Relaxed structures: amorphous Hf41Zr31La18Sc10 oxide

A learned potential made each cell by melting and quenching, and DFT then relaxed it at 0 K.

A cell of the glass, with its volume free (Hf14La6O65Sc4Zr11), relaxed in r2SCAN+rVV10:
100
Lattice="10.9211 0 0 0 10.9211 0 0 0 10.9211" pbc="T T T"
O 6.686 10.183 0.229
O 9.384 6.347 0.502
O 3.476 8.989 0.47
O 7.897 2.54 0.599
Zr 4.074 2.845 0.614
O 1.142 6.195 0.706
O 10.919 8.593 0.929
Hf 8.942 4.395 1.11
Zr 4.864 10.438 1.073
O 2.749 4.182 1.247
O 6.192 7.243 1.239
Sc 7.88 0.586 1.306
La 3.524 6.718 1.325
O 3.525 1.071 1.372
O 0.439 1.513 1.834
La 1.545 10.103 1.906
Hf 10.813 6.985 2.249
O 6.165 0.684 2.368
O 5.035 3.223 2.403
O 10.342 4.923 2.44
O 9.174 10.862 2.665
O 7.611 5.009 2.814
O 8.827 7.602 2.822
O 2.011 7.43 2.885
O 4.333 9.676 2.895
O 8.776 2.771 3.122
Zr 6.804 7.004 3.112
O 4.823 6.204 3.163
La 2.524 2.679 3.335
O 0.143 8.859 3.532
Zr 10.345 1.455 3.566
Zr 6.608 3.1 3.723
Hf 9.086 9.277 3.922
O 1.396 0.634 4.049
O 6.987 9.077 4
Zr 5.589 10.677 4.145
Hf 9.513 4.655 4.293
O 3.974 1.106 4.366
O 10.862 6.371 4.435
O 2.468 4.737 4.461
O 0.151 3.21 4.568
Hf 1.496 7.742 4.822
O 6.696 1.387 4.898
Hf 4.173 5.702 4.951
O 5.569 4.23 5.146
O 9.76 0.27 5.232
O 8.45 6.221 5.228
O 8.001 3.718 5.367
O 5.953 6.83 5.504
O 3.427 7.519 5.491
Zr 2.666 0.267 5.614
O 9.566 8.607 5.748
O 1.46 9.508 5.871
Zr 1.294 4.26 6.146
O 4.743 10.216 6.097
O 2.162 2.259 6.16
Zr 7.058 5.336 6.445
O 10.225 4.682 6.502
La 8.297 1.714 6.596
O 1.141 6.53 6.551
Hf 9.957 6.832 6.606
Sc 5.044 8.183 6.832
O 3.269 4.971 6.947
Zr 10.572 10.05 6.96
O 8.819 10.613 7.728
O 2.943 0.028 7.799
O 6.598 3.736 7.803
O 0.494 0.755 7.94
O 8.542 6.056 7.885
Hf 5.025 0.289 8.025
O 4.238 2.296 7.974
O 5.653 6.131 7.995
O 10.566 8.308 8.021
Hf 2.175 1.946 8.208
O 1.009 3.637 8.2
Sc 2.3 6.737 8.242
O 3.631 8.239 8.193
O 6.142 9.393 8.21
Hf 4.626 4.354 8.329
O 6.772 1.09 8.67
O 9.063 2.638 8.659
Sc 9.833 4.488 8.657
O 0.347 5.87 9.126
Hf 7.754 10.102 9.337
Hf 7.258 2.884 9.607
O 3.233 5.402 9.597
Hf 2.777 9.606 9.563
O 1.624 8.001 9.661
O 8.607 8.362 9.745
O 4.423 0.012 9.898
La 7.069 6.769 10.021
O 2.402 2.652 10.135
O 8.066 4.682 10.104
Zr 10.57 7.613 10.139
O 5.381 3.623 10.186
La 10.743 1.438 10.341
Hf 1.476 4.592 10.466
O 1.436 10.716 10.478
O 8.976 0.182 10.584
O 10.534 3.794 10.759

A cell of the glass, with its volume free (Hf15La7O67Sc3Zr11), relaxed in r2SCAN+rVV10:
103
Lattice="11.0112 0 0 0 11.0112 0 0 0 11.0112" pbc="T T T"
O 10.697 8.721 0.136
Hf 3.956 4.335 0.467
O 2.555 9.459 0.593
O 7.576 10.306 0.683
La 6.78 5.992 0.842
Hf 0.82 7.125 0.763
O 0.702 0.203 1.101
O 4.007 2.326 1.127
Hf 10.235 4.13 1.132
O 8.461 2.284 1.228
O 2.782 6.805 1.166
Zr 1.802 2.09 1.302
O 8.063 7.859 1.264
O 5.267 8.022 1.391
O 2.217 4.081 1.559
La 9.529 0.27 1.72
O 5.065 10.803 1.926
O 4.716 5.281 2.119
O 0.121 5.668 2.162
Zr 6.614 9.399 2.171
O 8.713 4.586 2.54
Zr 1.844 9.991 2.496
O 0.177 2.786 2.662
O 6.06 3.104 2.658
Sc 3.962 7.193 2.703
O 0.641 8.195 2.677
O 2.712 0.864 2.751
Hf 4.75 1.518 3.018
Hf 7.941 2.813 3.228
O 8.575 9.562 3.252
Sc 1.52 4.747 3.375
O 6.407 6.447 3.392
La 9.442 6.942 3.382
O 6.772 0.827 3.463
O 0.252 10.907 3.61
O 2.984 8.777 3.677
O 9.195 1.4 3.999
O 3.837 3.345 4.029
Hf 5.408 4.638 3.953
O 2.755 6.169 3.962
O 5.989 9.152 4.331
Hf 0.109 1.891 4.675
O 0.247 5.905 4.802
Zr 1.577 7.662 4.842
Hf 9.788 10.108 4.783
O 7.188 3.87 4.864
O 1.369 3.543 5.003
O 4.756 1.157 5.123
Hf 6.317 7.338 5.208
O 10.565 8.381 5.216
O 8.214 7.016 5.266
Zr 6.522 10.963 5.251
O 1.885 1.121 5.448
O 5.022 5.818 5.573
Zr 3.138 2.608 5.822
O 9.961 3.25 5.893
O 10.597 0.413 6.144
O 8.208 10.046 6.092
O 1.899 9.079 6.317
O 7.195 1.547 6.588
Hf 8.15 3.489 6.628
Zr 0.619 4.911 6.599
O 2.084 6.477 6.694
O 4.972 3.372 6.967
O 5.442 10.505 7.095
Sc 1.642 10.961 7.104
O 6.422 7.493 7.232
O 2.255 3.827 7.305
La 8.949 7.814 7.298
O 8.406 5.238 7.481
Zr 5.326 1.542 7.641
O 3.269 1.351 7.697
La 4.106 5.469 7.886
O 10.865 6.504 7.874
La 9.151 0.42 8.032
Hf 1.477 8.022 8.068
Hf 5.717 8.98 8.291
O 10.818 9.253 8.338
O 10.967 3.936 8.374
O 3.924 7.805 8.433
O 0.521 0.984 8.554
O 8.32 2.773 8.646
O 7.693 9.44 8.829
O 2.25 9.872 8.867
Hf 1.477 2.763 9.108
Zr 9.588 5.259 9.198
O 6.026 1.389 9.514
O 8.618 7.057 9.667
O 2.997 3.935 9.772
O 1.821 7.312 9.931
Zr 0.772 10.491 10.132
O 5.167 9.27 10.163
O 9.669 10.872 10.254
O 2.213 1.246 10.434
O 4.717 6.071 10.385
Zr 7.428 2.68 10.474
Hf 3.73 7.854 10.584
Hf 8.723 8.913 10.575
La 4.285 0.277 10.814
O 8.588 4.427 10.811
O 10.855 5.62 10.786
O 0.315 2.888 10.912
O 5.943 3.843 10.876

A cell of the glass, with its volume free (Hf14La6O65Sc4Zr11), relaxed in r2SCAN+rVV10:
100
Lattice="10.8783 0 0 0 10.8783 0 0 0 10.8783" pbc="T T T"
La 3.423 9.251 0.008
O 7.849 10.615 0.19
La 8.693 2.408 0.286
O 3.741 3.503 0.578
Hf 3.115 5.54 0.831
O 9.938 5.963 0.836
O 10.723 10.709 0.954
Hf 0.962 3.308 1.067
Hf 6.148 0.115 1.339
O 7.547 4.49 1.268
Zr 5.769 3.72 1.533
O 1.875 7.091 1.459
Hf 9.028 9.44 1.537
O 4.885 5.683 1.773
O 1.878 1.763 1.936
O 7.834 7.751 1.884
O 6.914 1.907 2.032
O 10.148 3.418 1.971
O 5.203 9.303 1.976
O 2.393 9.523 2.41
O 2.391 4.498 2.638
Zr 0.954 0.121 2.759
O 4.777 0.877 2.848
O 7.625 10.252 2.817
O 10.352 8.836 2.868
La 9.059 5.535 2.956
Sc 1.27 7.84 3.393
Zr 6.542 8.248 3.411
O 10.013 0.721 3.485
Sc 3.126 2.459 3.515
O 5.077 3.611 3.452
O 6.686 6.088 3.747
O 0.221 6.251 3.682
Hf 4.004 10.014 3.706
Hf 4.219 5.531 3.763
O 4.509 7.806 3.984
O 2.556 0.624 4.187
Zr 6.571 1.277 4.167
O 0.887 2.738 4.349
O 7.76 3.087 4.399
O 2.541 6.463 4.583
O 0.821 9.689 4.584
O 5.832 10.072 4.64
O 8.11 8.377 4.71
Zr 9.577 9.892 4.708
Zr 1.164 4.719 4.786
Hf 9.798 2.376 4.865
O 9.974 4.439 5.021
O 3.154 3.804 5.108
Zr 6.772 4.755 5.317
O 8.177 0.611 5.397
O 5.229 1.696 5.525
O 4.944 5.672 5.567
O 3.387 9.561 5.702
Hf 3.613 7.497 6.022
O 10.611 0.728 6.074
Hf 1.686 10.86 6.108
O 7.951 5.933 6.357
O 9.813 9.013 6.517
O 1.641 7.895 6.705
Sc 7.79 7.977 6.657
O 2.936 1.309 6.842
O 9.258 2.73 6.845
Hf 4.044 2.943 6.764
O 6.003 3.771 6.921
O 1.147 4.776 6.858
O 5.655 7.926 6.876
La 5.113 10.508 7.168
Hf 8.858 0.799 7.383
La 9.767 4.948 7.488
O 3.585 6.274 7.628
O 7.447 10.017 7.633
Hf 0.309 8.487 7.947
O 1.233 10.312 7.971
O 5.134 1.82 8.307
O 8.803 7.639 8.412
Sc 2.159 5.279 8.515
O 3.261 3.547 8.615
O 4.106 9.035 8.72
Zr 6.703 3.433 8.763
Zr 5.059 7.166 8.768
O 7.886 1.715 8.854
O 0.439 6.564 8.88
O 9.754 10.588 8.89
O 6.053 5.423 9.291
O 8.506 4.24 9.401
Hf 8.114 9.335 9.421
Zr 0.624 0.191 9.939
O 6.501 8.221 9.911
Hf 4.02 2.056 9.974
O 2.511 0.72 10.124
O 1.078 8.926 10.07
O 3.568 6.777 10.218
O 0.13 2.219 10.46
O 6.008 2.783 10.571
La 7.838 6.301 10.623
O 4.916 0.305 10.724
O 1.461 4.912 10.657
O 9.461 8.374 10.741
Zr 0.408 7.053 10.867

A cell of the glass, with its volume free (Hf15La7O67Sc3Zr11), relaxed in r2SCAN+rVV10:
103
Lattice="11.0074 0 0 0 11.0074 0 0 0 11.0074" pbc="T T T"
Hf 10.501 6.932 0.044
O 3.622 8.643 0.016
Hf 4.377 6.775 0.142
Hf 2.306 4.252 0.203
O 5.213 0.619 0.444
La 10.006 3.515 0.492
Zr 7.552 8.594 0.528
O 8.411 10.508 0.735
O 2.568 10.937 0.84
O 2.526 6.191 0.955
O 0.659 8.549 1.022
O 10.771 0.869 1.127
Zr 7.168 1.25 1.306
La 6.603 4.706 1.286
Hf 4.507 9.948 1.315
O 3.326 2.487 1.369
O 9.131 7.958 1.671
O 1.032 3.58 1.832
O 10.878 6.083 1.88
Zr 1.516 1.467 1.974
O 5.878 2.6 2.017
O 5.095 6.597 2.037
O 6.159 9.093 2.147
O 8.369 3.061 2.179
Hf 1.626 7.269 2.47
O 3.073 8.729 2.665
La 10.072 10.099 2.743
O 7.517 5.97 2.994
O 4.45 0.196 3.09
O 7.999 0.709 3.152
Hf 4.361 2.525 3.278
Zr 9.401 6.632 3.284
O 1.589 0.018 3.427
Hf 6.102 7.436 3.607
O 0.103 8.094 3.587
O 10.748 1.911 3.753
O 4.862 4.394 3.789
O 2.364 2.433 3.882
Zr 0.995 4.084 3.9
O 10.004 4.549 4.002
O 1.758 5.926 3.99
Zr 8.815 2.483 4.088
O 7.844 8.387 4.179
Hf 3.298 9.975 4.26
O 4.78 8.561 4.756
La 6.537 10.717 4.753
O 5.352 2.162 5.035
O 10.414 10.488 4.992
Hf 0.948 1.02 5.29
O 9.588 6.705 5.296
O 7.895 3.914 5.368
Zr 5.907 4.469 5.502
O 6.291 6.522 5.51
O 1.882 10.043 5.733
O 8.272 1.199 5.763
O 0.575 3.386 5.767
La 0.512 8.012 5.879
O 4.304 10.897 5.859
Zr 9.862 4.837 6.257
Sc 8.078 7.681 6.322
O 7.437 9.667 6.544
O 2.506 1.558 6.72
Zr 9.378 10.688 6.742
Hf 4.529 1.681 6.875
O 4.399 5.315 6.853
Sc 4.819 7.337 7.015
O 10.959 0.903 7.06
O 9.753 8.725 7.065
O 5.771 3.333 7.248
O 0.564 5.81 7.178
O 2.613 7.85 7.213
Sc 3.05 10.001 7.403
O 8.596 5.944 7.5
O 9.644 3.518 7.67
O 4.747 9.189 7.805
O 5.909 0.67 7.901
O 6.721 7.635 8.056
La 0.884 2.796 8.183
La 7.773 2.451 8.3
Zr 6.526 9.819 8.446
Hf 1.959 6.372 8.479
O 8.431 0.01 8.68
Hf 4.677 4.454 8.733
O 4.137 2.438 8.92
O 2.557 4.502 9.047
O 4.111 6.553 9.067
Hf 7.757 6.286 9.267
O 2.879 10.794 9.266
O 6.627 4.602 9.381
O 0.18 10.258 9.633
O 10.183 2.1 9.666
O 1.059 7.661 9.681
O 8.895 7.917 10.051
Zr 9.719 0.318 10.289
O 0.533 5.149 10.432
O 6.198 9.553 10.405
Hf 3.524 1.322 10.465
O 1.761 2.356 10.504
Hf 1.714 9.463 10.546
O 7.885 2.115 10.74
O 4.368 4.657 10.928
O 8.884 5.481 10.879
O 6.455 6.886 10.885

A cell of the glass, with its volume free (Hf14La6O65Sc4Zr11), relaxed in r2SCAN+rVV10:
100
Lattice="10.9912 0 0 0 10.9912 0 0 0 10.9912" pbc="T T T"
O 4.329 0.306 0.046
O 9.8 0.078 0.084
La 2.765 9.196 0.108
O 6.981 10.952 0.179
O 7.191 7.203 0.306
Hf 8.235 1.572 0.41
O 0.445 5.009 0.722
O 1.492 0.178 0.775
Hf 2.791 1.751 0.755
Sc 5.781 3.51 0.867
O 4.488 7.214 0.915
La 8.526 9.238 0.896
O 1.481 7.483 1.075
O 9.984 2.579 1.192
La 2.779 5.349 1.23
Zr 8.294 5.909 1.348
O 9.89 7.205 1.375
O 6.503 1.889 1.734
Sc 5.66 0.096 1.939
O 7.379 4.248 1.894
Zr 10.741 0.599 1.999
O 2.111 3.104 2.11
O 6.554 9.236 2.177
O 10.604 9.574 2.249
O 8.652 0.474 2.264
O 3.972 9.48 2.311
O 3.805 1.081 2.649
O 4.772 4.372 2.558
Hf 5.277 7.89 2.623
Hf 0.341 7.826 2.741
O 6.82 6.608 2.868
La 0.014 4.033 3.203
O 9.231 5.601 3.334
O 1.151 0.414 3.487
O 1.626 6.07 3.507
Zr 6.471 4.779 3.683
Hf 2.938 10.502 3.719
O 10.164 1.993 3.811
O 1.906 8.698 3.936
O 6.504 0.106 3.98
Hf 8.222 1.217 4.106
La 3.519 2.844 4.347
O 7.464 3.113 4.46
O 4.573 7.086 4.598
O 10.401 7.867 4.588
Zr 2.559 7.089 5.025
O 1.309 3.1 5.124
O 9.621 10.943 5.07
Hf 9.274 6.306 5.241
O 4.218 9.933 5.175
Zr 0.465 1.161 5.348
O 5.183 4.32 5.293
O 2.545 0.767 5.505
O 7.283 5.866 5.507
O 10.426 4.869 5.73
O 5.05 1.634 5.8
Hf 5.92 10.697 5.881
O 7.559 1.114 6.143
Sc 10.185 9.373 6.075
Zr 6.374 2.993 6.31
Zr 5.846 6.856 6.48
O 6.554 8.728 6.501
O 1.864 5.956 6.607
O 2.772 8.367 6.716
O 0.782 10.393 6.666
O 9.268 7.651 6.832
Zr 0.832 4.077 7.044
Hf 2.91 10.359 7.003
O 10.745 2.022 7.162
O 8.137 3.415 7.538
O 2.679 3.497 7.699
O 4.829 10.708 7.678
Hf 8.737 1.444 7.809
O 4.486 6.145 7.832
O 9.201 10.296 7.853
O 5.712 3.744 8.082
Zr 2.571 7.073 8.342
O 7.068 6.541 8.362
Zr 8.279 8.443 8.378
O 7.026 0.976 8.719
O 0.161 4.766 8.824
O 2.428 10.622 8.915
Hf 3.981 4.204 8.975
Hf 7.431 4.486 9.139
La 0.341 0.268 9.298
O 1.185 7.953 9.432
O 4.004 8.27 9.376
O 6.575 9.003 9.448
Hf 5.691 10.813 9.541
O 9.474 2.13 9.601
O 2.86 5.658 9.845
O 9.487 8.094 9.841
Zr 5.6 7.139 10.038
O 1.313 2.356 10.347
O 5.698 5.11 10.264
O 7.15 3.006 10.446
Hf 10.74 3.592 10.457
O 8.951 5.066 10.485
Sc 10.962 6.801 10.581
O 3.943 3.192 10.802

A cell of the glass, with its volume free (Hf15La6O67Sc4Zr11), relaxed in r2SCAN+rVV10:
103
Lattice="11.0642 0 0 0 11.0642 0 0 0 11.0642" pbc="T T T"
O 0.581 1.189 0.175
Hf 5.133 3.669 0.153
O 5.961 5.612 0.183
O 0.42 7.174 0.234
Hf 7.432 8.955 0.196
O 4.306 1.771 0.269
O 8.94 4.78 0.281
O 2.806 10.182 0.364
O 8.568 7.302 0.709
O 0.525 4.499 0.913
O 3.44 4.709 0.959
Hf 10.179 6.048 1.209
O 5.837 8.292 1.153
Sc 4.587 6.643 1.317
O 2.22 2.266 1.591
O 10.773 10.307 1.582
La 7.417 1.35 1.846
La 1.585 8.666 1.791
O 7.763 10.078 1.796
O 9.674 2.311 1.954
O 5.264 0.132 2.182
O 5.323 3.11 2.154
Zr 2.035 4.317 2.388
Zr 0.281 1.271 2.526
Hf 3.931 1.589 2.506
O 1.984 6.348 2.647
O 3.855 8.167 2.621
Zr 5.736 9.381 2.943
O 10.123 5.708 3.15
O 4.648 5.612 3.179
O 2.412 0.51 3.502
O 0.628 3.128 3.626
O 7.191 8.161 3.693
La 9.296 9.564 3.709
O 0.397 8.373 3.759
O 7.099 2.469 3.883
O 10.233 0.608 4.009
O 3.168 3.5 3.963
La 9.211 3.586 4.129
Zr 5.501 3.913 4.058
O 7.161 5.104 4.145
Hf 3.501 6.926 4.156
O 7.186 10.756 4.332
O 4.82 1.602 4.464
O 4.403 9.671 4.545
Zr 11.027 6.685 4.711
O 1.999 5.718 5.096
O 9.265 7.48 5.114
Hf 7.341 6.835 5.178
Hf 3.396 0.267 5.266
O 5.266 7.099 5.255
Zr 6.575 1.046 5.504
Hf 1.513 3.503 5.476
O 10.778 4.617 5.639
O 2.986 7.954 5.918
O 8.143 2.417 6.105
O 5.42 3.799 6.192
O 2.925 2.118 6.426
Zr 4.891 8.816 6.434
O 0.243 2.139 6.463
O 2.005 10.647 6.473
O 5.127 10.924 6.546
O 8.243 5.28 6.579
O 6.895 8.334 6.757
O 0.193 6.859 6.933
Hf 2.32 6.475 7.047
Sc 9.545 1.456 7.265
O 2.084 4.414 7.29
Hf 7.133 3.815 7.351
Sc 10.135 5.22 7.492
O 9.709 9.195 7.452
O 7.821 0.261 7.564
O 4.129 5.779 7.605
Zr 1.567 1.04 7.737
Hf 3.931 3.557 7.775
Zr 7.87 9.345 8.205
O 5.736 2.398 8.309
O 4.335 8.435 8.364
O 8.517 2.745 8.583
O 10.795 0.801 8.745
Hf 10.736 8.062 8.705
O 6.657 5.142 8.783
O 1.736 7.394 8.784
O 9.377 6.588 8.94
O 2.851 10.977 9.009
O 2.463 2.408 9.119
O 11.034 4.446 9.061
Sc 5.048 6.548 9.224
Hf 7.107 1.282 9.389
O 4.133 4.381 9.606
O 6.844 7.753 9.579
Zr 2.835 9.049 9.664
O 0.743 9.484 9.749
O 6.754 10.396 9.829
O 9.185 9.169 9.949
La 1.88 5.297 10.192
Zr 7.828 6.004 10.206
O 8.788 0.829 10.631
La 10.104 2.935 10.559
Hf 10.427 10.702 10.646
Hf 2.584 1.08 10.715
O 3.604 7.253 10.675
O 6.855 2.61 10.911
